Relaxed structures: RuTl on amorphous SiO2

The learned potential PET-MAD made the oxide and the electrode by melting and quenching. DFT then relaxed the atoms toward forces of 0.1 eV/Å.

A periodic stack of oxide and electrode (O68Ru29Si34Tl29), relaxed in r2SCAN:
160
Lattice="10.5 0 0 0 10.5 0 0 0 25.4094" pbc="T T T"
Si 6.223 5.08 0.224
Si 3.462 6.198 0.329
O 8.619 2.839 0.41
O 2.609 4.854 0.714
Si 3.682 0.507 0.82
O 4.977 5.913 0.765
Si 10.467 7.364 0.848
O 5.03 10.067 0.803
O 8.846 7.51 0.894
O 7.618 10.212 0.901
O 0.257 5.777 0.972
O 2.392 10.082 1.117
O 0.558 3.095 1.216
O 2.996 7.487 1.156
O 7.373 5.227 1.365
Si 1.205 4.581 1.474
Si 9.567 2.599 1.698
Si 8.007 6.594 1.936
Si 2.283 8.697 1.925
O 3.751 1.649 1.987
O 0.718 8.241 2.016
O 9.427 1.041 2.233
Si 7.933 0.339 2.353
O 6.978 1.617 2.595
O 6.819 7.456 2.61
O 9.088 3.586 2.887
O 9.143 6.309 3.043
O 1.32 4.634 3.093
O 5.267 3.475 3.314
O 3.082 9.032 3.317
Si 4.072 2.309 3.449
O 7.588 9.766 3.546
Si 6.378 2.374 3.889
O 3.105 6.524 3.854
Si 6.92 8.319 3.974
O 2.704 2.718 4.223
O 5.111 1.404 4.401
Si 3.745 7.973 4.364
Si 9.062 3.608 4.505
Si 1.503 3.793 4.469
O 5.354 8.273 4.545
Si 9.267 6.543 4.624
O 7.641 2.813 4.843
O 0.083 3.061 4.894
O 0.328 6.973 4.931
O 8.047 7.607 4.966
Si 1.923 6.526 5.058
O 8.948 5.062 5.224
O 1.875 4.965 5.551
O 2.729 7.865 5.709
Tl 0.613 10.16 5.849
Tl 6.568 0.37 7.25
Tl 9.087 8.838 7.904
Tl 3.639 6.315 8.286
Tl 1.945 10.444 8.626
Tl 4.812 2.355 8.717
Tl 1.142 3.879 9.174
Tl 7.75 4.306 9.179
Tl 5.026 9.163 9.246
Tl 0.768 7.324 9.526
Tl 8.798 0.857 9.831
Tl 7.523 7.395 10.04
Ru 5.169 4.869 10.067
Ru 3.544 0.62 10.715
Ru 6.157 0.783 10.995
Ru 9.572 5.679 11.026
Ru 2.792 5.849 11.027
Ru 3.431 3.24 11.068
Ru 2.791 8.543 11.098
Ru 1.289 1.809 11.225
Ru 9.443 3.111 11.158
Ru 4.998 7.151 11.21
Ru 6.189 3.082 11.393
Tl 0.145 9.667 11.787
Ru 1.072 4.257 12.132
Ru 7.105 5.506 12.195
Ru 4.793 9.529 12.331
Ru 0.951 6.91 12.473
Ru 4.627 4.895 12.587
Tl 7.682 9.692 12.793
Ru 7.953 1.911 12.932
Ru 8.9 7.192 12.908
Ru 2.498 0.158 12.977
Ru 3.497 7.159 13.159
Ru 10.351 2.101 13.275
Ru 9.159 4.492 13.317
Ru 2.497 2.626 13.384
Ru 6.1 7.483 13.526
Tl 5.071 1.53 13.633
Ru 6.623 3.77 13.926
Ru 2.22 5.187 14.105
Tl 1.368 8.671 14.636
Ru 7.631 5.934 14.791
Ru 10.399 6.296 14.77
Ru 4.906 5.825 14.949
Tl 4.44 9.332 15.125
Tl 0.169 3.626 15.633
Tl 8.741 8.602 15.611
Tl 8.315 1.268 15.7
Tl 1.792 0.957 15.864
Tl 3.659 3.48 15.886
Tl 2.665 6.477 16.627
Tl 6.747 3.977 16.782
Tl 6.226 7.382 16.9
Tl 5.192 1.269 17.493
Tl 9.34 5.902 17.49
Tl 0.658 8.954 17.795
Tl 3.892 8.947 18.287
O 7.226 10.092 19.55
O 9.082 1.482 19.811
O 1.454 1.778 19.968
O 6.359 7.209 20.037
O 4.087 2.484 20.225
O 6.637 2.259 20.285
Si 7.634 0.977 20.391
Si 6.722 8.76 20.413
O 1.065 5.672 20.49
Si 10.438 1.854 20.609
O 5.501 4.708 20.712
Si 2.72 2.079 20.985
Si 5.415 3.096 20.955
O 10.27 3.376 21.215
Si 6.157 6.099 21.261
O 5.677 9.471 21.504
Si 0.992 4.393 21.564
O 7.874 8.587 21.612
O 0.018 0.708 21.728
O 2.807 7.27 21.712
O 2.277 3.432 21.778
Si 1.305 6.708 21.765
O 7.585 5.632 21.894
O 7.622 0.611 22.008
O 3.046 0.872 22.02
O 0.367 7.968 22.138
O 5.247 6.891 22.368
Si 7.009 9.667 22.503
O 5.239 2.818 22.565
O 1.022 5.456 22.823
Si 3.852 7.528 22.921
Si 10.458 0.494 23.303
Si 2.949 0.074 23.429
O 7.617 2.901 23.391
Si 8.174 5.75 23.403
O 3.682 9.108 23.377
Si 10.045 8.204 23.523
O 8.85 7.171 23.584
O 9.475 9.736 23.627
O 1.382 10.437 23.789
O 10.07 1.935 23.931
Si 6.118 2.645 23.911
O 9.265 4.623 23.897
O 6.668 9.318 24.041
O 3.42 6.593 24.176
Si 8.96 3.068 24.251
O 6.866 5.76 24.335
O 6.157 1.197 24.569
O 3.511 0.988 24.676
O 0.479 7.915 24.824
O 5.721 3.62 25.15
Si 6.362 10.297 25.306

A periodic stack of oxide and electrode (O68Ru29Si34Tl29), relaxed in r2SCAN:
160
Lattice="10.5 0 0 0 10.5 0 0 0 27.2915" pbc="T T T"
O 1.791 7.307 0.018
Si 6.863 8.79 0.01
O 6.233 7.307 0.138
O 4.559 5.223 0.404
Si 2.897 8.358 0.556
Si 4.486 3.663 0.826
O 6.026 3.177 0.916
O 8.696 3.829 0.917
Si 10.105 4.651 1.03
Si 5.211 6.527 1.11
O 0.908 3.724 1.296
O 4.003 7.552 1.417
O 6.777 9.6 1.404
O 2.287 9.48 1.53
Si 7.455 3.091 1.679
O 7.821 1.531 1.789
O 3.522 3.511 2.128
O 1.763 1.455 2.161
Si 1.962 3.045 2.32
O 9.922 5.656 2.284
Si 7.51 0.095 2.446
O 6.058 6.061 2.408
Si 2.063 10.486 2.758
O 8.911 9.929 2.85
O 7.173 3.761 3.139
Si 6.706 5.233 3.641
O 6.572 0.309 3.74
O 0.878 9.902 3.672
O 3.326 0.148 3.765
O 1.618 3.511 3.82
Si 9.641 6.163 3.787
O 9.934 7.729 3.836
Si 9.914 9.314 3.943
O 8.073 5.93 4.187
O 4.237 7.472 4.376
O 5.534 5.144 4.779
O 0.193 5.483 4.817
O 10.033 1.734 4.936
Si 1.451 4.503 5.075
Si 4.272 6.061 5.25
Si 6.273 0.253 5.326
O 2.863 5.278 5.317
Si 3.4 0.383 5.374
O 9.42 9.711 5.442
O 4.878 1.044 5.639
Si 4.586 8.347 5.746
O 5.99 9.178 5.716
O 2.128 1.21 5.905
Si 9.181 0.731 5.963
O 7.569 0.888 6.105
Si 0.704 1.961 6.116
O 3.418 9.413 6.092
O 1.059 3.525 6.319
O 4.599 6.946 6.633
O 10.203 1.173 7.201
Tl 7.469 6.46 7.501
Tl 0.931 7.925 8.125
Tl 8.191 3.598 8.968
Tl 5.789 1.486 9.413
Tl 0.497 4.781 9.449
Tl 5.25 4.759 9.351
Tl 2.832 2.961 10.09
Tl 8.944 7.145 10.096
Tl 2.774 6.564 10.341
Tl 5.684 7.814 10.394
Tl 3.453 10.259 10.531
Tl 0.481 9.557 10.789
Tl 7.99 10.04 11.445
Tl 10.096 2.038 11.466
Ru 7.337 2.767 11.611
Ru 6.957 5.286 11.704
Ru 9.398 4.795 11.832
Ru 4.754 2.026 12.079
Ru 4.433 4.854 12.24
Ru 0.62 7.018 12.278
Ru 2.084 1.652 12.541
Ru 1.612 4.52 12.5
Ru 5.278 9.623 12.639
Ru 8.439 7.19 12.829
Ru 2.369 9.316 12.953
Ru 3.07 6.758 13.098
Ru 5.844 7.115 13.175
Ru 6.665 1.074 13.426
Ru 6.035 3.528 13.705
Ru 10.037 9.149 13.702
Ru 8.649 3.333 13.761
Ru 3.421 3.258 13.93
Ru 3.877 0.64 14.01
Ru 10.162 5.515 14.093
Ru 7.4 9.163 14.106
Ru 0.62 2.933 14.195
Ru 7.493 5.473 14.34
Ru 1.212 0.371 14.557
Ru 4.139 8.452 14.623
Ru 1.426 7.815 14.748
Ru 4.657 5.599 14.769
Tl 9.017 0.93 15.025
Ru 2.033 5.16 14.954
Ru 9.167 7.474 15.309
Tl 6.035 0.18 16.123
Tl 6.479 7.305 16.201
Tl 4.932 3.174 16.375
Tl 8.055 3.941 16.614
Tl 3.003 0.001 16.719
Tl 1.833 2.914 16.706
Tl 0.183 9.212 16.878
Tl 3.088 7.091 16.98
Tl 0.213 5.817 17.061
Tl 9.976 1.601 18.027
Tl 7.992 9.032 18.358
Tl 5.186 5.469 18.564
Tl 6.708 1.813 18.737
Tl 4.671 9.016 18.934
O 10.002 7.596 20.212
O 0.32 2.164 20.866
O 10.332 4.933 20.997
O 1.092 9.949 21.174
Si 9.857 6.426 21.406
Si 0.053 8.671 21.366
Si 10.209 3.459 21.684
Si 0.98 0.982 21.815
O 8.662 3.135 21.932
O 9.189 9.329 21.949
O 8.37 6.31 22.07
O 2.312 1.751 22.389
O 0.358 7.364 22.37
O 6.105 2.949 22.576
O 7.782 0.76 22.808
O 3.179 7.102 22.773
O 5.989 7.412 22.756
Si 7.607 2.345 22.852
O 10.455 0.794 23.073
O 0.534 3.54 23.089
O 2.942 4.46 23.12
Si 9.101 10.4 23.146
Si 2.074 3.09 23.34
Si 7.299 6.578 23.263
Si 4.574 7.557 23.542
O 6.667 5.235 23.878
Si 2.932 5.894 23.903
Si 6.237 3.712 24.05
O 4.493 9.052 24.126
O 7.61 2.875 24.421
O 8.014 7.347 24.485
O 9.052 9.743 24.597
O 4.323 6.367 24.68
O 2.424 2.612 24.838
O 4.968 3.424 24.972
O 1.731 5.906 24.991
O 4.312 0.848 25.308
Si 8.975 8.317 25.342
Si 3.865 2.367 25.524
O 10.434 7.683 25.501
Si 4.59 9.788 25.56
Si 0.864 6.573 26.203
O 6.078 9.625 26.162
O 3.529 9.122 26.571
O 8.387 8.592 26.821
O 10.431 5.475 26.959
O 3.707 2.716 27.076

A periodic stack of oxide and electrode (O68Ru29Si34Tl29), relaxed in r2SCAN:
160
Lattice="10.5 0 0 0 10.5 0 0 0 27.9652" pbc="T T T"
O 4.344 2.366 0.046
O 7.278 9.212 0.68
Si 8.672 8.384 0.794
O 2.275 1.12 1.044
Si 5.802 9.756 0.999
O 9.644 9.49 1.418
Si 4.916 2.201 1.547
O 5.687 0.78 1.635
O 8.916 7.041 1.7
O 5.295 8.623 2.008
O 5.547 3.635 2.09
O 0.092 1.172 2.205
O 1.06 6.875 2.294
O 3.26 5.247 2.368
Si 1.671 1.512 2.53
Si 9.616 0.009 2.65
O 3.619 2.477 2.612
Si 10.024 6.484 2.768
Si 4.168 4.033 2.947
O 9.987 4.871 2.952
O 8.16 0.608 3.135
Si 2.426 6.474 3.09
O 1.26 2.951 3.247
O 3.449 7.681 3.4
Si 4.971 8.22 3.51
O 2.247 0.394 3.59
Si 10.419 3.624 3.906
O 10.207 9.75 3.947
O 9.04 2.807 4.183
O 5.952 7.129 4.247
O 9.641 7.098 4.211
O 5.189 9.567 4.396
Si 8.076 1.533 4.497
O 4.38 4.314 4.499
O 1.908 6.034 4.533
O 6.527 1.929 4.897
Si 2.532 0.37 5.188
O 3.648 1.577 5.343
O 0.481 4.035 5.388
Si 10.103 10.158 5.507
O 8.832 0.675 5.681
Si 9.506 7.23 5.813
O 1.029 0.398 5.88
Si 5.194 1.808 5.895
Si 1.356 5.318 5.851
Si 6.305 6.974 5.856
O 3.254 9.613 5.974
Si 4.896 9.568 6.009
Si 4.35 4.565 6.107
O 7.916 6.861 6.129
O 9.806 8.766 6.285
O 5.437 5.722 6.419
O 0.212 6.322 6.491
O 2.795 4.897 6.588
O 5.645 8.274 6.612
O 5.472 0.419 6.705
O 4.999 3.194 6.726
Tl 1.305 2.358 8.22
Tl 8.871 7.897 9.53
Tl 8.997 2.306 9.566
Tl 0.333 5.137 9.65
Tl 3.828 2.738 9.921
Tl 0.575 10.112 9.991
Tl 6.91 4.775 10.116
Tl 3.621 6.044 10.548
Tl 6.927 10.243 10.609
Tl 3.742 9.301 11.11
Ru 2.103 1.379 11.79
Ru 7.282 2.342 11.795
Ru 1.754 3.964 11.775
Ru 4.781 1.271 12.012
Ru 9.513 3.799 12.02
Ru 9.755 1.114 12.131
Ru 1.367 7.026 12.124
Tl 8.88 6.403 12.249
Ru 4.943 3.975 12.264
Ru 9.221 9.064 12.351
Ru 1.164 9.669 12.845
Ru 7.189 4.443 13.248
Tl 5.658 6.83 13.211
Ru 7.647 0.246 13.334
Ru 3.036 5.45 13.37
Ru 5.448 9.611 13.495
Ru 0.694 2.619 13.601
Ru 3.09 8.037 13.647
Ru 3.266 2.715 13.687
Ru 0.6 5.183 13.725
Ru 3.197 0.19 13.76
Ru 5.906 2.314 14.003
Ru 8.63 2.467 13.958
Ru 0.008 7.748 14.192
Ru 10.109 0.191 14.554
Ru 4.908 4.545 14.862
Tl 7.964 8.439 14.962
Ru 1.676 9.255 15.365
Ru 1.894 1.372 15.54
Ru 2.078 4.025 15.485
Ru 2.192 6.657 15.452
Ru 10.185 2.901 15.929
Tl 7.488 4.152 16.078
Tl 7.566 0.845 16.178
Tl 4.464 9.656 16.176
Tl 10.211 5.716 16.354
Tl 5.652 6.908 16.512
Tl 4.41 2.364 16.579
Tl 0.035 0.093 17.377
Tl 3.263 5.312 17.729
Tl 8.796 8.028 17.999
Tl 2.014 8.073 18.006
Tl 1.449 2.811 18.17
Tl 8.84 2.595 18.701
Tl 5.902 4.151 18.797
Tl 6.157 0.643 18.889
Tl 3.046 0.365 19.02
Tl 0.031 5.37 19.453
O 8.557 9.663 20.502
O 0.941 8.847 21.112
O 6.522 8.119 21.306
Si 10.003 9.559 21.366
O 10.377 0.624 21.519
O 3.765 8.636 21.589
O 2.184 6.623 21.745
Si 7.688 9.144 21.822
Si 2.195 8.232 21.948
O 4.758 6.202 21.975
Si 5.11 7.797 22.072
O 0.512 2.97 22.431
O 2.797 4.297 22.641
Si 3.309 5.821 22.618
O 9.15 8.76 22.557
Si 0.015 1.494 22.846
O 6.94 10.083 22.94
Si 1.37 3.982 23.357
O 1.959 8.526 23.537
O 5.387 8.165 23.631
O 0.511 5.329 23.699
O 9.191 1.424 23.84
O 0.941 0.722 23.981
O 3.341 6.412 24.141
Si 6.263 9.378 24.261
O 1.668 3.268 24.766
Si 2.529 7.663 24.806
Si 10.155 0.751 25.024
O 9.397 7.001 24.98
O 5.26 10.325 25.11
Si 0.152 5.984 25.16
O 7.406 8.752 25.221
O 9.772 9.778 25.54
O 1.353 6.957 25.669
Si 8.911 8.39 25.697
O 3.356 8.627 25.795
Si 0.796 3.243 26.131
O 10.352 1.897 26.168
O 0.003 4.683 26.173
Si 4.129 9.977 26.242
O 3.062 0.687 26.479
O 9.014 7.982 27.25
O 1.89 3.034 27.294
O 4.9 9.719 27.635
Si 2.857 1.788 27.665
